Relaxed structures from a DFT study of the step SiH3* → SiH* + H2(g) (at two bonded surface atoms (Ge-SiH3 and Ge-H)) on otherwise H-covered Si(110)

They can include metastable forms, forms that only their symmetry keeps from distorting, and reference structures, such as a clean host or a free molecule. Many lattices were held, and may come from another functional. Learned potentials proposed many of the starting structures, and made any amorphous part.

A slab (2 Ge, 26 H and 59 Si atoms), relaxed in r2SCAN+rVV10 with the first 24 atoms held:
87
Lattice="11.5311 0 0 0 10.8716 0 0 0 22" pbc="T T F"
H 0 0.499 4.75
H 3.844 0.499 4.75
H 7.687 0.499 4.75
H 1.922 3.578 4.75
H 5.766 3.578 4.75
H 9.609 3.578 4.75
H 0 5.934 4.75
H 3.844 5.934 4.75
H 7.687 5.934 4.75
H 1.922 9.014 4.75
H 5.766 9.014 4.75
H 9.609 9.014 4.75
Si 0 1.359 5.967
Si 3.844 1.359 5.967
Si 7.687 1.359 5.967
Si 1.922 2.718 5.967
Si 5.766 2.718 5.967
Si 9.609 2.718 5.967
Si 0 6.795 5.967
Si 3.844 6.795 5.967
Si 7.687 6.795 5.967
Si 1.922 8.154 5.967
Si 5.766 8.154 5.967
Si 9.609 8.154 5.967
Si 0.002 0.001 7.878
Si 3.846 0.002 7.88
Si 7.685 0.002 7.88
Si 1.925 4.076 7.879
Si 5.766 4.073 7.889
Si 9.608 4.076 7.878
Si 0 5.429 7.875
Si 3.846 5.433 7.877
Si 7.687 5.432 7.876
Si 1.923 9.516 7.877
Si 5.766 9.514 7.88
Si 9.609 9.518 7.876
Si 0.002 1.367 9.791
Si 3.849 1.359 9.803
Si 7.685 1.361 9.801
Si 1.926 2.719 9.8
Si 5.766 2.725 9.825
Si 9.608 2.718 9.796
Si 3.844 6.794 9.792
Si 7.692 6.797 9.788
Si 11.53 6.79 9.788
Si 1.918 8.147 9.787
Si 5.768 8.149 9.795
Si 9.614 8.154 9.787
Si 0.003 0.011 11.706
Si 1.921 4.08 11.718
Si 5.771 4.105 11.742
Si 9.61 4.077 11.715
Si -0.001 5.438 11.712
Si 3.839 5.444 11.717
Si 7.698 5.449 11.71
Si 1.913 9.511 11.696
Si 5.77 9.494 11.722
Si 9.619 9.519 11.699
Si 3.844 10.843 11.699
Si 7.69 10.86 11.71
Ge 3.824 1.341 13.646
Si 7.715 1.34 13.623
Si 11.527 1.37 13.623
Si 1.896 2.727 13.634
Si 9.609 2.705 13.622
Si 0.001 6.81 13.617
Si 3.824 6.816 13.62
Si 7.714 6.816 13.617
Si 5.769 8.128 13.641
Si 1.912 8.162 13.611
Si 9.623 8.165 13.611
Ge 5.8 2.744 13.712
H 7.725 0.472 14.839
H 11.529 0.493 14.834
H 1.898 3.601 14.846
H 9.601 3.576 14.837
H -0.001 5.942 14.834
H 3.761 5.937 14.826
H 7.781 5.935 14.82
H 1.909 9.038 14.822
H 5.771 9.01 14.848
H 9.625 9.039 14.823
H 3.815 0.447 14.901
Si 5.796 3.725 15.892
H 5.78 5.203 15.928
H 4.592 3.218 16.602
H 7.007 3.242 16.605

A slab (2 Ge, 26 H and 59 Si atoms), relaxed in rev-vdW-DF2 with the first 24 atoms held:
87
Lattice="11.5311 0 0 0 10.8716 0 0 0 22" pbc="T T F"
H 0 0.499 4.75
H 3.844 0.499 4.75
H 7.687 0.499 4.75
H 1.922 3.578 4.75
H 5.766 3.578 4.75
H 9.609 3.578 4.75
H 0 5.934 4.75
H 3.844 5.934 4.75
H 7.687 5.934 4.75
H 1.922 9.014 4.75
H 5.766 9.014 4.75
H 9.609 9.014 4.75
Si 0 1.359 5.967
Si 3.844 1.359 5.967
Si 7.687 1.359 5.967
Si 1.922 2.718 5.967
Si 5.766 2.718 5.967
Si 9.609 2.718 5.967
Si 0 6.795 5.967
Si 3.844 6.795 5.967
Si 7.687 6.795 5.967
Si 1.922 8.154 5.967
Si 5.766 8.154 5.967
Si 9.609 8.154 5.967
Si 0.001 0.004 7.89
Si 3.846 0.005 7.893
Si 7.685 0.005 7.893
Si 1.925 4.073 7.892
Si 5.766 4.07 7.901
Si 9.607 4.073 7.889
Si 0 5.431 7.887
Si 3.846 5.436 7.889
Si 7.687 5.435 7.888
Si 1.923 9.513 7.889
Si 5.766 9.511 7.893
Si 9.609 9.515 7.888
Si 0.001 1.366 9.813
Si 3.848 1.357 9.827
Si 7.684 1.359 9.825
Si 1.925 2.72 9.823
Si 5.766 2.728 9.849
Si 9.607 2.721 9.819
Si 3.843 6.792 9.815
Si 7.692 6.794 9.81
Si 11.529 6.787 9.811
Si 1.916 8.148 9.808
Si 5.767 8.149 9.818
Si 9.614 8.155 9.81
Si 0.002 0.016 11.739
Si 11.529 5.442 11.746
Si 7.697 5.452 11.745
Si 1.91 9.507 11.729
Si 9.619 9.515 11.732
Si 3.843 10.844 11.733
Si 7.689 10.862 11.743
Si 1.919 4.076 11.752
Si 5.769 4.104 11.778
Si 9.609 4.073 11.75
Si 3.837 5.449 11.752
Si 5.77 9.49 11.756
Ge 3.818 1.332 13.702
Si 7.715 1.332 13.673
Si 11.524 1.365 13.674
Si 1.891 2.733 13.687
Si 9.607 2.709 13.673
Si -0.001 6.806 13.669
Si 3.822 6.814 13.67
Si 7.715 6.814 13.666
Si 5.769 8.134 13.692
Si 1.909 8.168 13.662
Si 9.623 8.172 13.662
Ge 5.798 2.748 13.766
H 7.728 0.446 14.893
H 11.526 0.47 14.887
H 1.891 3.625 14.902
H 9.598 3.597 14.893
H 3.758 5.919 14.879
H 7.783 5.918 14.873
H 11.527 5.919 14.889
H 5.771 9.034 14.902
H 1.905 9.062 14.876
H 9.625 9.064 14.877
H 3.808 0.418 14.962
Si 5.798 3.733 15.962
H 5.779 5.223 15.998
H 4.586 3.217 16.675
H 7.023 3.246 16.673

A slab (2 Ge, 26 H and 59 Si atoms), relaxed in PBEsol with the first 24 atoms held:
87
Lattice="11.5311 0 0 0 10.8716 0 0 0 22" pbc="T T F"
H 0 0.499 4.75
H 3.844 0.499 4.75
H 7.687 0.499 4.75
H 1.922 3.578 4.75
H 5.766 3.578 4.75
H 9.609 3.578 4.75
H 0 5.934 4.75
H 3.844 5.934 4.75
H 7.687 5.934 4.75
H 1.922 9.014 4.75
H 5.766 9.014 4.75
H 9.609 9.014 4.75
Si 0 1.359 5.967
Si 3.844 1.359 5.967
Si 7.687 1.359 5.967
Si 1.922 2.718 5.967
Si 5.766 2.718 5.967
Si 9.609 2.718 5.967
Si 0 6.795 5.967
Si 3.844 6.795 5.967
Si 7.687 6.795 5.967
Si 1.922 8.154 5.967
Si 5.766 8.154 5.967
Si 9.609 8.154 5.967
Si 0.001 0.001 7.878
Si 3.846 0.002 7.88
Si 7.685 0.002 7.88
Si 1.924 4.076 7.88
Si 5.766 4.072 7.889
Si 9.608 4.076 7.878
Si 0 5.429 7.875
Si 3.845 5.433 7.877
Si 7.687 5.432 7.876
Si 1.923 9.515 7.877
Si 5.765 9.513 7.88
Si 9.609 9.517 7.876
Si 0.001 1.366 9.791
Si 3.848 1.358 9.803
Si 7.684 1.36 9.8
Si 1.925 2.718 9.799
Si 5.766 2.724 9.824
Si 9.608 2.718 9.796
Si 3.843 6.794 9.792
Si 7.691 6.797 9.787
Si 11.529 6.79 9.788
Si 1.917 8.146 9.787
Si 5.767 8.148 9.794
Si 9.613 8.153 9.787
Si 0.002 0.01 11.707
Si 1.92 4.079 11.717
Si 5.77 4.104 11.742
Si 9.609 4.076 11.715
Si 3.838 5.444 11.716
Si 7.697 5.448 11.71
Si 11.529 5.438 11.711
Si 1.912 9.509 11.698
Si 5.769 9.493 11.719
Si 9.618 9.517 11.7
Si 3.843 10.843 11.7
Si 7.689 10.859 11.709
Ge 3.82 1.339 13.648
Si 7.712 1.34 13.621
Si 11.525 1.369 13.623
Si 1.894 2.726 13.633
Si 9.607 2.705 13.621
Si 0 6.808 13.618
Si 3.826 6.814 13.621
Si 7.71 6.814 13.618
Si 5.768 8.129 13.637
Si 1.912 8.16 13.613
Si 9.621 8.163 13.613
Ge 5.796 2.743 13.709
H 7.725 0.464 14.849
H 11.527 0.484 14.845
H 9.598 3.583 14.848
H 3.776 5.927 14.84
H 7.764 5.924 14.834
H 11.529 5.931 14.845
H 1.909 9.045 14.834
H 9.623 9.046 14.836
H 3.811 0.44 14.909
H 1.895 3.608 14.857
H 5.769 9.02 14.855
Si 5.798 3.734 15.885
H 5.778 5.229 15.907
H 4.587 3.223 16.609
H 7.025 3.255 16.605

A slab (2 Ge, 24 H and 59 Si atoms), relaxed in r2SCAN+rVV10 with the first 24 atoms held:
85
Lattice="11.5311 0 0 0 10.8716 0 0 0 21" pbc="T T F"
H 0 0.499 4.75
H 3.844 0.499 4.75
H 7.687 0.499 4.75
H 1.922 3.578 4.75
H 5.766 3.578 4.75
H 9.609 3.578 4.75
H 0 5.934 4.75
H 3.844 5.934 4.75
H 7.687 5.934 4.75
H 1.922 9.014 4.75
H 5.766 9.014 4.75
H 9.609 9.014 4.75
Si 0 1.359 5.967
Si 3.844 1.359 5.967
Si 7.687 1.359 5.967
Si 1.922 2.718 5.967
Si 5.766 2.718 5.967
Si 9.609 2.718 5.967
Si 0 6.795 5.967
Si 3.844 6.795 5.967
Si 7.687 6.795 5.967
Si 1.922 8.154 5.967
Si 5.766 8.154 5.967
Si 9.609 8.154 5.967
Si 3.842 0.001 7.883
Si 7.687 -0.001 7.88
Si 1.92 4.071 7.884
Si 5.765 4.074 7.879
Si 9.611 4.078 7.878
Si 0.004 5.436 7.88
Si 3.843 5.432 7.877
Si 7.686 5.431 7.87
Si 1.922 9.516 7.876
Si 5.764 9.517 7.878
Si 9.611 9.517 7.879
Si 0.001 10.871 7.876
Si 7.687 1.348 9.805
Si 11.52 1.344 9.801
Si 3.841 1.354 9.808
Si 1.914 2.706 9.804
Si 5.762 2.705 9.792
Si 9.607 2.709 9.787
Si 0.01 6.806 9.793
Si 3.843 6.8 9.787
Si 7.691 6.814 9.767
Si 1.932 8.169 9.8
Si 5.762 8.162 9.798
Si 9.617 8.156 9.797
Si 7.682 5.407 11.638
Si 1.918 4.078 11.712
Si 5.761 4.082 11.686
Si 9.619 4.068 11.701
Si 3.839 5.438 11.698
Si 11.53 5.437 11.701
Si 1.936 9.54 11.718
Si 5.764 9.522 11.723
Si 9.592 9.474 11.746
Si 7.696 10.867 11.736
Si 11.522 10.85 11.725
Si 3.864 0.039 11.76
Si 7.606 6.755 13.532
Si 0.025 1.361 13.616
Si 7.725 1.384 13.626
Si 1.905 2.75 13.645
Si 9.65 2.704 13.611
Si 3.787 6.802 13.608
Si 11.525 6.779 13.627
Si 5.716 8.131 13.619
Si 1.887 8.164 13.611
Ge 3.907 1.472 13.706
Si 9.569 8.064 13.666
Ge 5.902 2.909 13.761
H 0.012 0.5 14.839
H 7.724 0.521 14.847
H 1.834 3.643 14.84
H 9.696 3.592 14.809
H 7.371 5.75 14.753
H 0.044 5.901 14.834
H 3.754 5.935 14.82
H 1.899 9.017 14.838
H 3.894 0.555 14.947
H 9.521 8.925 14.885
H 5.787 8.968 14.853
Si 6.285 4.533 15.595
H 7.606 3.847 15.919

A slab (2 Ge, 24 H and 59 Si atoms), relaxed in rev-vdW-DF2 with the first 24 atoms held:
85
Lattice="11.5311 0 0 0 10.8716 0 0 0 21" pbc="T T F"
H 0 0.499 4.75
H 3.844 0.499 4.75
H 7.687 0.499 4.75
H 1.922 3.578 4.75
H 5.766 3.578 4.75
H 9.609 3.578 4.75
H 0 5.934 4.75
H 3.844 5.934 4.75
H 7.687 5.934 4.75
H 1.922 9.014 4.75
H 5.766 9.014 4.75
H 9.609 9.014 4.75
Si 0 1.359 5.967
Si 3.844 1.359 5.967
Si 7.687 1.359 5.967
Si 1.922 2.718 5.967
Si 5.766 2.718 5.967
Si 9.609 2.718 5.967
Si 0 6.795 5.967
Si 3.844 6.795 5.967
Si 7.687 6.795 5.967
Si 1.922 8.154 5.967
Si 5.766 8.154 5.967
Si 9.609 8.154 5.967
Si 0 0.002 7.889
Si 3.842 0.004 7.896
Si 7.687 0.003 7.893
Si 1.92 4.067 7.897
Si 5.765 4.07 7.893
Si 9.611 4.075 7.891
Si 0.004 5.439 7.893
Si 3.843 5.434 7.89
Si 7.686 5.434 7.883
Si 1.922 9.512 7.889
Si 5.764 9.514 7.89
Si 9.61 9.514 7.892
Si 7.687 1.346 9.83
Si 11.519 1.342 9.825
Si 3.841 1.352 9.833
Si 1.914 2.708 9.829
Si 5.762 2.709 9.819
Si 9.606 2.712 9.813
Si 0.01 6.803 9.818
Si 3.843 6.797 9.811
Si 7.691 6.813 9.791
Si 1.932 8.17 9.824
Si 5.761 8.164 9.822
Si 9.617 8.158 9.822
Si 1.918 4.075 11.749
Si 5.76 4.075 11.731
Si 9.62 4.063 11.739
Si 3.84 5.441 11.734
Si 7.682 5.408 11.675
Si 11.529 5.442 11.738
Si 3.863 0.043 11.797
Si 7.696 0 11.773
Si 1.936 9.535 11.753
Si 5.763 9.522 11.756
Si 9.592 9.472 11.78
Si 11.522 10.854 11.759
Si 7.607 6.762 13.578
Si 0.025 1.354 13.668
Si 7.725 1.377 13.682
Si 9.65 2.706 13.665
Si 1.901 2.755 13.699
Si 3.787 6.799 13.659
Si 11.524 6.774 13.682
Si 5.714 8.141 13.669
Si 9.571 8.075 13.719
Si 1.886 8.168 13.665
Ge 3.906 1.467 13.769
Ge 5.905 2.919 13.836
H 7.383 5.749 14.806
H 0.011 0.474 14.892
H 7.732 0.491 14.904
H 9.699 3.611 14.865
H 1.824 3.668 14.896
H 0.039 5.878 14.892
H 3.762 5.915 14.875
H 1.898 9.04 14.894
H 5.786 8.995 14.908
H 9.521 8.955 14.941
H 3.885 0.524 15.009
Si 6.291 4.55 15.691
H 7.629 3.855 15.999

A slab (2 Ge, 24 H and 59 Si atoms), relaxed in PBEsol with the first 24 atoms held:
85
Lattice="11.5311 0 0 0 10.8716 0 0 0 21" pbc="T T F"
H 0 0.499 4.75
H 3.844 0.499 4.75
H 7.687 0.499 4.75
H 1.922 3.578 4.75
H 5.766 3.578 4.75
H 9.609 3.578 4.75
H 0 5.934 4.75
H 3.844 5.934 4.75
H 7.687 5.934 4.75
H 1.922 9.014 4.75
H 5.766 9.014 4.75
H 9.609 9.014 4.75
Si 0 1.359 5.967
Si 3.844 1.359 5.967
Si 7.687 1.359 5.967
Si 1.922 2.718 5.967
Si 5.766 2.718 5.967
Si 9.609 2.718 5.967
Si 0 6.795 5.967
Si 3.844 6.795 5.967
Si 7.687 6.795 5.967
Si 1.922 8.154 5.967
Si 5.766 8.154 5.967
Si 9.609 8.154 5.967
Si 0.001 -0.001 7.877
Si 3.84 0 7.883
Si 7.688 -0.001 7.88
Si 1.92 4.069 7.885
Si 5.765 4.073 7.879
Si 9.612 4.078 7.879
Si 0.005 5.438 7.881
Si 3.842 5.432 7.878
Si 7.686 5.431 7.87
Si 1.921 9.514 7.877
Si 5.763 9.517 7.878
Si 9.611 9.517 7.879
Si 7.688 1.346 9.806
Si 11.519 1.341 9.804
Si 3.839 1.351 9.809
Si 1.913 2.704 9.805
Si 5.76 2.701 9.788
Si 9.607 2.708 9.789
Si 0.01 6.808 9.794
Si 3.842 6.8 9.788
Si 7.691 6.817 9.765
Si 1.933 8.172 9.805
Si 5.76 8.164 9.799
Si 9.618 8.157 9.797
Si 7.68 5.399 11.629
Si 1.917 4.078 11.711
Si 5.758 4.076 11.682
Si 9.62 4.065 11.704
Si 3.84 5.437 11.697
Si 11.529 5.438 11.7
Si 1.941 9.54 11.727
Si 5.763 9.527 11.721
Si 9.591 9.472 11.748
Si 11.522 10.848 11.729
Si 7.696 10.869 11.738
Si 3.865 0.048 11.769
Si 7.602 6.757 13.516
Si 0.023 1.362 13.619
Si 7.718 1.388 13.627
Si 9.646 2.704 13.617
Si 1.902 2.753 13.645
Si 3.793 6.794 13.611
Si 11.525 6.774 13.629
Si 5.714 8.133 13.614
Si 1.89 8.156 13.618
Ge 3.912 1.488 13.712
Si 9.568 8.059 13.664
Ge 5.908 2.929 13.77
H 9.678 3.597 14.831
H 1.822 3.66 14.848
H 7.381 5.749 14.761
H 0.039 5.884 14.845
H 3.8 5.917 14.838
H 0.015 0.494 14.853
H 7.721 0.514 14.858
H 9.511 8.925 14.896
H 1.9 9.016 14.858
H 5.791 8.974 14.863
H 3.9 0.565 14.958
Si 6.281 4.573 15.578
H 7.631 3.886 15.878
